Relaxed structures from a DFT study of O on Sb's site at the coherent twin boundary on (111) in GaSb (F-43m)

They can include metastable forms and reference structures, such as a clean host or a free molecule. Learned potentials proposed many of the starting structures, and made any amorphous part.

A guest at one site (Ga120OSb119, charge +1), relaxed in r2SCAN:
240
Lattice="13.009 -7.5107 0 0 15.0215 0 0 0 35.4334" pbc="T T T"
Sb 10.833 -3.75 2.636
Sb 4.349 -0.007 2.624
Sb 8.685 -0.004 2.644
Sb 10.836 3.747 2.644
Sb 2.171 3.766 2.624
Sb 6.517 3.761 2.636
Sb 0 7.519 2.644
Sb 4.341 7.519 2.644
Sb 8.666 7.507 2.643
Sb 13.002 7.504 2.624
Sb 2.171 11.253 2.636
Sb 6.514 11.258 2.644
Ga 2.171 -1.253 3.474
Ga 6.518 -1.258 3.512
Ga 10.854 -1.252 3.54
Ga 0.002 2.503 3.474
Ga 4.34 2.504 3.474
Ga 8.671 2.494 3.54
Ga 13.007 2.512 3.54
Ga 2.171 6.27 3.512
Ga 6.497 6.259 3.54
Ga 10.834 6.252 3.512
Ga 4.345 10.022 3.54
Ga 8.681 10.004 3.54
Sb 12.951 -4.973 6.154
Sb 6.524 -1.263 6.166
Sb 10.856 -1.255 6.199
Sb 4.4 2.537 6.155
Sb 8.667 2.492 6.199
Sb 13.007 2.514 6.199
Sb 10.827 6.248 6.165
Sb 2.171 6.277 6.165
Sb 6.494 6.256 6.199
Sb 4.344 10.025 6.199
Sb 8.683 10.003 6.199
Sb 2.171 13.698 6.155
Ga 2.171 1.251 6.565
Ga 4.375 -2.491 7.099
Ga 8.689 -2.512 7.077
Ga 6.514 1.213 7.099
Ga 10.844 1.251 7.088
Ga 0.033 5.03 7.099
Ga 4.31 5.03 7.099
Ga 8.663 4.999 7.076
Ga 12.976 5.02 7.099
Ga 10.838 8.724 7.099
Ga 2.172 8.776 7.077
Ga 6.508 8.761 7.088
Sb 8.694 -2.516 9.744
Sb 8.657 4.995 9.743
Sb 2.171 8.783 9.744
Sb 11.031 -6.274 9.762
Sb 4.257 -2.337 9.762
Sb 6.319 1.238 9.762
Sb 10.843 1.25 9.756
Sb 0.107 4.85 9.762
Sb 4.234 4.849 9.762
Sb 6.507 8.76 9.755
Sb 0.084 12.685 9.762
O 2.169 1.249 10.369
Ga 8.767 -5.033 10.627
Ga 6.517 -1.259 10.629
Ga 10.91 -1.322 10.627
Ga 8.582 2.478 10.628
Ga 6.44 6.189 10.627
Ga 2.17 6.269 10.629
Ga 10.832 6.251 10.63
Ga 0.027 10.104 10.627
Ga 4.314 10.104 10.627
Ga 2.169 -0.75 10.664
Ga 0.439 2.249 10.663
Ga 3.9 2.248 10.662
Sb 10.857 -1.257 13.274
Sb 2.171 -1.19 13.299
Sb 6.502 -1.25 13.283
Sb 0.058 2.47 13.299
Sb 4.284 2.47 13.297
Sb 8.666 2.492 13.274
Sb 2.171 6.251 13.283
Sb 6.494 6.254 13.274
Sb 10.849 6.261 13.283
Sb 0 10.026 13.274
Sb 4.343 10.026 13.274
Sb 8.685 10.004 13.274
Ga 10.861 -3.767 14.126
Ga 6.49 3.744 14.126
Ga 2.17 11.285 14.127
Ga 6.515 -3.752 14.161
Ga 4.346 -0.005 14.226
Ga 8.675 -0.011 14.162
Ga 2.171 3.761 14.226
Ga 10.836 3.758 14.162
Ga 0.011 7.514 14.162
Ga 4.33 7.514 14.162
Ga 8.675 7.5 14.162
Ga 13.005 7.505 14.227
Sb 6.513 -3.759 16.815
Sb 10.86 -3.767 16.793
Sb 8.68 -0.005 16.815
Sb 6.489 3.744 16.793
Sb 10.836 3.751 16.815
Sb 0.003 7.516 16.815
Sb 4.338 7.517 16.815
Sb 8.669 7.505 16.815
Sb 2.17 11.285 16.794
Sb 4.345 -0.005 16.862
Sb 2.17 3.762 16.863
Sb 13.004 7.506 16.863
Ga 8.687 -2.513 17.688
Ga 13.003 -2.497 17.711
Ga 2.17 1.25 17.726
Ga 6.517 1.252 17.711
Ga 10.842 1.25 17.704
Ga 4.345 5.014 17.711
Ga 8.661 4.998 17.688
Ga 13.006 4.995 17.712
Ga 2.169 8.776 17.688
Ga 6.506 8.761 17.704
Ga 10.831 8.763 17.712
Ga 4.341 12.506 17.711
Sb 8.68 -2.508 20.346
Sb 8.668 5.002 20.346
Sb 2.17 8.768 20.347
Sb 10.837 -6.257 20.363
Sb 13.005 -2.502 20.362
Sb 2.17 1.25 20.374
Sb 6.511 1.253 20.362
Sb 10.842 1.25 20.357
Sb 4.343 5.009 20.362
Sb 6.506 8.761 20.357
Sb 0.001 12.51 20.362
Sb 4.338 12.511 20.362
Ga 8.67 -5.007 21.245
Ga 13.007 -5.007 21.245
Ga 6.51 -1.256 21.232
Ga 10.838 -1.251 21.245
Ga 4.341 2.504 21.244
Ga 8.677 2.504 21.245
Ga 2.169 6.262 21.232
Ga 6.509 6.26 21.245
Ga 10.837 6.255 21.233
Ga 0.001 10.008 21.245
Ga 4.337 10.009 21.245
Ga 2.169 13.764 21.244
Sb 8.672 -5.007 23.896
Sb 6.507 -1.254 23.888
Sb 10.84 -1.252 23.896
Sb -0.001 2.504 23.896
Sb 4.339 2.504 23.896
Sb 8.675 2.504 23.896
Sb 2.169 6.26 23.888
Sb 6.507 6.258 23.896
Sb 10.84 6.257 23.888
Sb 0.001 10.011 23.896
Sb 4.337 10.011 23.896
Sb 2.169 13.766 23.896
Ga 6.503 -3.756 24.781
Ga 10.839 -3.756 24.783
Ga 4.338 -0.003 24.778
Ga 8.671 -0.001 24.781
Ga 2.168 3.756 24.778
Ga 6.507 3.755 24.783
Ga 10.842 3.755 24.781
Ga 0 7.508 24.781
Ga 4.336 7.508 24.781
Ga 8.674 7.51 24.781
Ga 13.007 7.508 24.778
Ga 2.168 11.262 24.783
Sb 6.505 -3.755 27.454
Sb 10.841 -3.756 27.454
Sb 0.001 -0.001 27.452
Sb 4.338 -0.001 27.452
Sb 8.673 0 27.454
Sb 2.17 3.755 27.452
Sb 6.507 3.755 27.454
Sb 10.843 3.755 27.454
Sb 0.002 7.509 27.454
Sb 4.337 7.509 27.454
Sb 8.675 7.51 27.454
Sb 2.17 11.264 27.454
Ga 8.674 -5.007 28.339
Ga 2.17 -1.253 28.338
Ga 6.506 -1.252 28.34
Ga 10.842 -1.252 28.339
Ga 0.002 2.503 28.338
Ga 4.339 2.503 28.338
Ga 8.675 2.504 28.339
Ga 2.17 6.258 28.34
Ga 6.507 6.259 28.339
Ga 10.843 6.259 28.34
Ga 0.002 10.013 28.339
Ga 4.338 10.013 28.339
Sb 8.673 -5.007 30.992
Sb 2.169 -1.254 30.992
Sb 6.505 -1.253 30.994
Sb 10.841 -1.252 30.992
Sb 0 2.503 30.992
Sb 4.339 2.503 30.992
Sb 8.675 2.503 30.992
Sb 2.169 6.258 30.994
Sb 6.507 6.259 30.992
Sb 10.843 6.258 30.994
Sb 0.002 10.012 30.992
Sb 4.338 10.012 30.992
Ga 10.841 -6.259 31.872
Ga 4.338 -2.506 31.872
Ga 8.674 -2.504 31.874
Ga 2.17 1.251 31.869
Ga 6.508 1.252 31.872
Ga 10.843 1.251 31.873
Ga 0 5.008 31.872
Ga 4.34 5.008 31.872
Ga 8.675 5.007 31.874
Ga 2.17 8.761 31.874
Ga 6.506 8.762 31.873
Ga 0.002 12.515 31.872
Sb 8.673 -2.504 34.532
Sb 2.17 1.251 34.526
Sb 6.511 1.251 34.531
Sb 10.843 1.251 34.53
Sb -0.001 5.01 34.531
Sb 4.341 5.01 34.531
Sb 8.676 5.007 34.532
Sb 2.17 8.76 34.532
Sb 6.506 8.762 34.53
Sb 10.838 8.762 34.531
Sb -0.001 12.513 34.531
Sb 4.34 12.512 34.531
Ga 10.842 -3.756 35.409
Ga 4.341 -0.002 35.398
Ga 8.679 -0.001 35.417
Ga 2.171 3.757 35.398
Ga 6.508 3.755 35.409
Ga 10.841 3.751 35.417
Ga 0 7.514 35.417
Ga 4.341 7.514 35.417
Ga 8.67 7.51 35.417
Ga 2.17 11.264 35.409
Ga 6.509 11.262 35.417
Ga 0 15.02 35.398

A guest at one site (Ga120OSb119, charge +1), relaxed in r2SCAN:
240
Lattice="13.009 -7.5107 0 0 15.0215 0 0 0 35.4334" pbc="T T T"
Ga 10.845 -3.763 -0.003
Ga 6.511 -3.748 -0.003
Ga 10.838 3.748 -0.003
Ga 0.009 7.513 -0.003
Ga 8.665 7.513 -0.003
Ga 2.164 11.274 -0.003
Sb 4.337 -0.065 2.596
Sb 8.676 -0.001 2.63
Sb 2.112 3.789 2.596
Sb 6.562 3.788 2.596
Sb 4.337 7.514 2.63
Sb 13.007 7.51 2.63
Sb 10.846 -3.76 2.659
Sb 6.507 -3.748 2.658
Sb 10.837 3.75 2.658
Sb 0.007 7.51 2.658
Sb 8.666 7.51 2.658
Sb 2.166 11.273 2.659
Ga 4.337 2.504 3.015
Ga 8.674 -5.006 3.548
Ga 10.841 -1.251 3.526
Ga 6.489 6.272 3.55
Ga 10.842 6.26 3.525
Ga 0.001 10.015 3.548
Ga 4.337 10.015 3.526
Ga 13.007 -5.027 3.55
Ga 6.525 -1.243 3.55
Ga 8.676 2.484 3.55
Ga 2.186 6.272 3.55
Ga 2.15 13.778 3.55
Sb 8.673 -5.008 6.197
Sb 10.814 -1.236 6.171
Sb 2.277 -1.094 6.195
Sb 6.397 -1.094 6.195
Sb 0.192 2.518 6.196
Sb 8.481 2.52 6.195
Sb 2.251 6.087 6.195
Sb 6.423 6.085 6.195
Sb 10.869 6.275 6.171
Sb 0 10.015 6.197
Sb 4.337 9.983 6.171
O 4.336 2.504 6.792
Ga 12.991 -2.492 7.05
Ga 4.338 12.497 7.05
Ga 10.94 -6.233 7.066
Ga 8.603 -2.432 7.066
Ga 10.743 1.278 7.065
Ga 2.611 1.507 7.106
Ga 6.064 1.507 7.106
Ga 4.337 4.498 7.106
Ga 8.693 5.019 7.051
Ga 2.196 8.666 7.066
Ga 6.478 8.664 7.065
Ga 0.072 12.591 7.066
Sb 10.86 -6.251 9.733
Sb 8.655 -2.491 9.733
Sb 12.994 -2.495 9.721
Sb 10.821 1.26 9.732
Sb 8.688 5.016 9.722
Sb 2.17 8.741 9.733
Sb 6.502 8.741 9.732
Sb 0.017 12.53 9.733
Sb 4.336 12.5 9.721
Sb 2.231 1.288 9.761
Sb 6.441 1.288 9.761
Sb 4.336 4.933 9.761
Ga 2.188 -1.245 10.612
Ga 6.484 -1.245 10.612
Ga 10.827 -1.245 10.621
Ga 0.016 2.517 10.612
Ga 8.655 2.517 10.612
Ga 2.164 6.237 10.612
Ga 6.507 6.237 10.612
Ga 10.853 6.266 10.622
Ga -0.001 10.013 10.605
Ga 4.335 9.999 10.621
Ga 8.672 10.013 10.605
Ga 4.335 2.503 10.788
Sb 8.673 -5.007 13.26
Sb 10.838 -1.25 13.27
Sb 2.173 -1.243 13.267
Sb 6.5 -1.243 13.267
Sb 0.01 2.504 13.267
Sb 8.663 2.503 13.267
Sb 2.174 6.251 13.267
Sb 6.5 6.251 13.267
Sb 10.844 6.261 13.27
Sb 0 10.014 13.26
Sb 4.337 10.011 13.27
Sb 4.337 2.504 13.396
Ga 6.505 -3.753 14.146
Ga 10.843 -3.758 14.146
Ga 10.839 3.753 14.146
Ga 0.003 7.509 14.146
Ga 8.67 7.509 14.146
Ga 2.168 11.269 14.146
Ga 0.003 0.001 14.157
Ga 4.336 -0.02 14.195
Ga 8.67 0.001 14.157
Ga 2.151 3.765 14.195
Ga 6.521 3.765 14.195
Ga 4.336 7.507 14.157
Sb 6.505 -3.755 16.803
Sb 10.841 -3.756 16.803
Sb 0.001 0 16.81
Sb 4.336 -0.011 16.839
Sb 8.672 0 16.81
Sb 2.159 3.761 16.839
Sb 6.514 3.761 16.839
Sb 10.841 3.755 16.803
Sb 0.001 7.511 16.803
Sb 4.336 7.51 16.81
Sb 8.672 7.511 16.803
Sb 2.168 11.267 16.803
Ga 10.839 -6.258 17.69
Ga 8.672 -2.505 17.69
Ga 12.999 -2.498 17.705
Ga 2.165 1.25 17.705
Ga 6.507 1.25 17.704
Ga 10.841 1.252 17.69
Ga 4.336 5.01 17.704
Ga 8.682 5.013 17.705
Ga 2.167 8.763 17.69
Ga 6.505 8.763 17.69
Ga 0 12.516 17.69
Ga 4.336 12.506 17.705
Sb 10.84 -6.259 20.346
Sb 8.672 -2.504 20.346
Sb 10.841 1.252 20.346
Sb 2.167 8.763 20.346
Sb 6.505 8.763 20.346
Sb 0 12.517 20.346
Sb 13.003 -2.501 20.357
Sb 2.167 1.251 20.357
Sb 6.506 1.251 20.357
Sb 4.336 5.009 20.357
Sb 8.678 5.01 20.357
Sb 4.336 12.511 20.357
Ga 8.672 -5.008 21.23
Ga 13.006 -5.007 21.233
Ga 6.504 -1.255 21.233
Ga 10.835 -1.249 21.235
Ga 4.336 2.503 21.236
Ga 8.675 2.504 21.233
Ga 2.165 6.26 21.233
Ga 6.506 6.261 21.233
Ga 10.845 6.261 21.235
Ga -0.001 10.014 21.23
Ga 4.336 10.008 21.235
Ga 2.167 13.767 21.234
Sb 8.672 -5.007 23.884
Sb 13.007 -5.007 23.887
Sb 6.505 -1.254 23.887
Sb 10.838 -1.25 23.888
Sb 4.336 2.504 23.89
Sb 8.674 2.504 23.887
Sb 2.167 6.26 23.887
Sb 6.505 6.26 23.887
Sb 10.843 6.261 23.888
Sb 0 10.014 23.884
Sb 4.336 10.011 23.888
Sb 2.167 13.768 23.887
Ga 10.838 -3.755 24.772
Ga 0 0 24.775
Ga 4.335 -0.002 24.772
Ga 8.67 0 24.775
Ga 13.006 0 24.772
Ga 2.166 3.756 24.772
Ga 6.505 3.756 24.772
Ga 10.841 3.756 24.772
Ga 4.335 7.509 24.775
Ga 8.674 7.511 24.772
Ga 2.167 11.264 24.772
Ga 6.503 11.264 24.772
Sb 10.839 -3.753 27.446
Sb 0.002 0.001 27.449
Sb 4.337 -0.002 27.446
Sb 8.672 0.001 27.449
Sb 13.007 0.002 27.446
Sb 2.167 3.757 27.446
Sb 6.507 3.757 27.446
Sb 10.844 3.757 27.446
Sb 4.337 7.51 27.449
Sb 8.675 7.513 27.446
Sb 2.169 11.264 27.446
Sb 6.505 11.264 27.446
Ga 8.674 -5.006 28.334
Ga 13.007 -5.005 28.331
Ga 6.506 -1.254 28.331
Ga 10.841 -1.25 28.333
Ga 4.338 2.504 28.324
Ga 8.677 2.506 28.331
Ga 2.167 6.262 28.331
Ga 6.508 6.262 28.331
Ga 10.843 6.261 28.333
Ga 0.001 10.015 28.334
Ga 4.337 10.014 28.333
Ga 2.169 13.767 28.331
Sb 8.673 -5.007 30.989
Sb 13.003 -5.006 30.986
Sb 6.507 -1.257 30.986
Sb 10.838 -1.25 30.989
Sb 4.336 2.504 30.977
Sb 8.679 2.505 30.986
Sb 2.164 6.264 30.986
Sb 6.508 6.264 30.986
Sb 10.844 6.261 30.989
Sb 0 10.015 30.989
Sb 4.336 10.011 30.989
Sb 2.166 13.764 30.986
Ga 2.166 1.251 31.847
Ga 6.507 1.251 31.847
Ga 4.337 5.01 31.847
Ga 10.838 -6.259 31.875
Ga 8.675 -2.506 31.875
Ga 13.007 -2.502 31.864
Ga 10.845 1.252 31.875
Ga 8.676 5.009 31.864
Ga 13.008 5.005 31.875
Ga 2.167 8.766 31.875
Ga 6.507 8.766 31.875
Ga 4.337 12.516 31.864
Sb 8.679 -2.508 34.536
Sb 12.997 -2.496 34.525
Sb 2.158 1.246 34.504
Sb 6.515 1.246 34.504
Sb 10.848 1.249 34.536
Sb 4.337 5.019 34.504
Sb 8.686 5.015 34.524
Sb 13.003 5.003 34.536
Sb 2.167 8.77 34.536
Sb 6.506 8.77 34.536
Sb 10.834 8.76 34.536
Sb 4.337 12.504 34.525
Ga 6.505 3.756 35.35
Ga 4.337 0.001 35.35
Ga 8.679 -0.003 35.407
Ga 2.169 3.756 35.35
Ga 4.337 7.518 35.407
Ga 13.004 7.508 35.407

A guest at one site (Ga120OSb119, charge +1), relaxed in r2SCAN:
240
Lattice="13.009 -7.5107 0 0 15.0215 0 0 0 35.4334" pbc="T T T"
Ga 6.505 3.756 0.017
Ga 4.359 0.081 0.095
Ga 2.249 3.735 0.095
Sb 6.533 -3.743 2.643
Sb 10.879 -3.735 2.647
Sb 0.02 0.012 2.632
Sb 8.684 0.015 2.647
Sb 10.897 3.773 2.628
Sb 0.024 7.53 2.643
Sb 4.354 7.514 2.647
Sb 8.716 7.551 2.628
Sb 2.205 11.289 2.647
Sb 6.552 3.783 2.695
Sb 4.376 0.132 2.81
Sb 2.302 3.724 2.81
Ga 8.705 -4.98 3.532
Ga 2.197 -1.216 3.503
Ga 6.513 -1.249 3.529
Ga 10.86 -1.228 3.512
Ga 0.045 2.511 3.503
Ga 8.737 2.531 3.497
Ga 2.175 6.265 3.529
Ga 6.56 6.301 3.497
Ga 10.864 6.273 3.512
Ga 0.04 10.029 3.532
Ga 4.367 10.019 3.512
Ga 4.526 2.613 3.998
O 4.859 2.806 5.976
Sb 8.652 2.544 6.135
Sb 6.529 6.221 6.135
Sb 12.934 -4.979 6.159
Sb 10.831 -1.263 6.163
Sb 6.413 -1.086 6.165
Sb 13.007 2.425 6.182
Sb 2.265 6.097 6.164
Sb 10.859 6.27 6.164
Sb 4.321 10.012 6.163
Sb 8.603 10.052 6.183
Sb 2.154 13.691 6.159
Ga 6.239 1.599 6.814
Ga 4.504 4.604 6.814
Ga 8.705 5.026 7.043
Ga 4.352 -2.505 7.082
Ga 8.605 -2.417 7.069
Ga 10.788 1.223 7.074
Ga 12.977 4.942 7.089
Ga 0.006 5.022 7.082
Ga 2.209 8.661 7.069
Ga 6.453 8.732 7.074
Ga 10.768 8.768 7.089
Ga 1.731 1 7.252
Sb 6.397 1.301 9.564
Sb 4.325 4.889 9.565
Sb 8.629 -2.507 9.73
Sb 12.973 -2.514 9.741
Sb 10.785 1.233 9.735
Sb 8.664 5.002 9.708
Sb 2.144 8.726 9.731
Sb 6.46 8.724 9.735
Sb 4.31 12.492 9.741
Sb 2.122 1.225 9.827
Sb 12.976 4.972 9.751
Sb 10.794 8.752 9.751
Ga 10.798 -1.266 10.63
Ga 6.462 -1.21 10.554
Ga 8.591 2.492 10.56
Ga 12.97 2.461 10.624
Ga 2.183 6.201 10.554
Ga 6.453 6.194 10.56
Ga 10.816 6.245 10.636
Ga 4.303 9.984 10.63
Ga 8.616 10.002 10.624
Ga 12.941 -5.005 10.652
Ga 4.328 2.499 10.667
Ga 2.136 13.71 10.652
Sb 6.476 -1.235 13.225
Sb 8.621 2.482 13.228
Sb 2.169 6.226 13.225
Sb 6.461 6.225 13.228
Sb 12.971 -5.021 13.296
Sb 10.811 -1.269 13.276
Sb 4.296 2.48 13.302
Sb 12.979 2.476 13.272
Sb 10.811 6.241 13.278
Sb 4.306 9.997 13.276
Sb 8.634 10.002 13.272
Sb 2.137 13.743 13.297
Ga 8.642 -0.007 14.149
Ga 13.001 -0.035 14.134
Ga 10.796 3.727 14.136
Ga 4.315 7.487 14.149
Ga 8.626 7.486 14.136
Ga 6.47 11.277 14.134
Ga 10.799 -3.769 14.169
Ga 4.311 -0.027 14.168
Ga 2.132 3.747 14.168
Ga 6.476 3.739 14.156
Ga 12.976 7.492 14.171
Ga 2.135 11.237 14.169
Sb 10.814 -3.767 16.821
Sb 4.316 -0.015 16.819
Sb 8.65 -0.009 16.805
Sb 12.997 -0.021 16.795
Sb 2.145 3.745 16.819
Sb 6.482 3.742 16.811
Sb 10.811 3.737 16.796
Sb 4.317 7.496 16.805
Sb 8.642 7.494 16.796
Sb 12.985 7.497 16.821
Sb 2.145 11.249 16.821
Sb 6.48 11.267 16.795
Ga 8.646 -2.511 17.698
Ga 12.986 -2.516 17.705
Ga 2.147 1.24 17.701
Ga 6.485 1.24 17.701
Ga 10.826 1.235 17.685
Ga 4.317 4.996 17.701
Ga 8.65 4.994 17.697
Ga 12.98 4.988 17.695
Ga 2.149 8.743 17.698
Ga 10.81 8.747 17.695
Ga 6.483 8.758 17.685
Ga 4.314 12.504 17.705
Sb 10.831 1.242 20.345
Sb 6.491 8.759 20.345
Sb 8.657 -2.509 20.354
Sb 12.995 -2.511 20.36
Sb 2.155 1.244 20.356
Sb 6.492 1.244 20.356
Sb 4.324 5 20.356
Sb 8.659 4.999 20.354
Sb 12.992 4.996 20.352
Sb 2.156 8.752 20.354
Sb 10.823 8.753 20.352
Sb 4.323 12.509 20.36
Ga 12.993 -5.017 21.239
Ga 6.492 -1.258 21.244
Ga 10.826 -1.258 21.241
Ga 4.324 2.497 21.242
Ga 8.663 2.494 21.238
Ga 12.997 2.494 21.241
Ga 2.157 6.251 21.244
Ga 6.492 6.256 21.238
Ga 10.827 6.251 21.242
Ga 4.324 10.004 21.241
Ga 8.658 10.008 21.24
Ga 2.152 13.761 21.239
Sb 13.004 -5.011 23.896
Sb 6.502 -1.253 23.9
Sb 10.836 -1.254 23.897
Sb 4.333 2.502 23.896
Sb 8.67 2.498 23.895
Sb 13.005 2.5 23.897
Sb 2.166 6.257 23.9
Sb 6.499 6.259 23.895
Sb 10.836 6.256 23.898
Sb 4.332 10.011 23.897
Sb 8.667 10.013 23.897
Sb 2.162 13.767 23.896
Ga 10.838 -3.757 24.786
Ga 4.332 -0.002 24.784
Ga 8.671 -0.003 24.795
Ga 13.005 -0.004 24.787
Ga 2.164 3.753 24.784
Ga 6.503 3.754 24.782
Ga 10.836 3.752 24.786
Ga 4.333 7.511 24.795
Ga 8.668 7.508 24.786
Ga 13.004 7.508 24.791
Ga 2.165 11.264 24.786
Ga 6.499 11.265 24.787
Sb 10.85 -3.753 27.462
Sb 6.511 -3.749 27.462
Sb 0.005 0.003 27.469
Sb 4.345 0.005 27.46
Sb 8.686 0 27.474
Sb 2.176 3.76 27.46
Sb 6.512 3.76 27.459
Sb 10.846 3.758 27.462
Sb 0.008 7.514 27.463
Sb 4.343 7.522 27.474
Sb 8.677 7.514 27.462
Sb 2.175 11.273 27.462
Ga 8.681 -5.002 28.347
Ga 4.346 2.509 28.346
Ga 0.008 10.019 28.347
Ga 10.859 -1.253 28.363
Ga 2.18 -1.244 28.352
Ga 6.512 -1.246 28.353
Ga 0.012 2.51 28.352
Ga 8.679 2.508 28.353
Ga 2.177 6.263 28.353
Ga 6.511 6.263 28.353
Ga 10.844 6.261 28.352
Ga 4.344 10.031 28.363
Sb 8.687 -4.998 31
Sb 10.875 -1.254 31.025
Sb 2.187 -1.238 31.01
Sb 6.521 -1.242 31.011
Sb 0.021 2.513 31.011
Sb 4.353 2.513 31.003
Sb 8.685 2.51 31.011
Sb 2.185 6.269 31.011
Sb 6.516 6.267 31.011
Sb 10.848 6.263 31.009
Sb 0.015 10.022 31
Sb 4.351 10.045 31.025
Ga 10.858 -6.249 31.876
Ga 4.354 -2.467 31.929
Ga 8.694 -2.495 31.886
Ga 2.191 1.265 31.895
Ga 6.516 1.261 31.893
Ga 10.859 1.257 31.884
Ga 0.04 5.005 31.929
Ga 4.35 5.013 31.893
Ga 8.68 5.011 31.903
Ga 2.186 8.777 31.886
Ga 6.518 8.776 31.884
Ga 0.017 12.528 31.876
Sb 10.865 -6.243 34.53
Sb 8.701 -2.491 34.542
Sb 10.866 1.258 34.54
Sb 2.193 8.781 34.542
Sb 6.522 8.781 34.54
Sb 0.025 12.532 34.53
Sb 4.361 -2.441 34.605
Sb 2.197 1.268 34.564
Sb 6.525 1.264 34.558
Sb 0.066 4.997 34.605
Sb 4.357 5.019 34.558
Sb 8.683 5.014 34.569
Ga 6.529 -3.736 35.423
Ga 10.871 -3.743 35.424
Ga 0.021 0.013 35.41
Ga 8.698 0.011 35.427
Ga 10.872 3.766 35.409
Ga 0.029 7.522 35.423
Ga 4.358 7.528 35.427
Ga 8.697 7.533 35.409
Ga 2.193 11.287 35.424
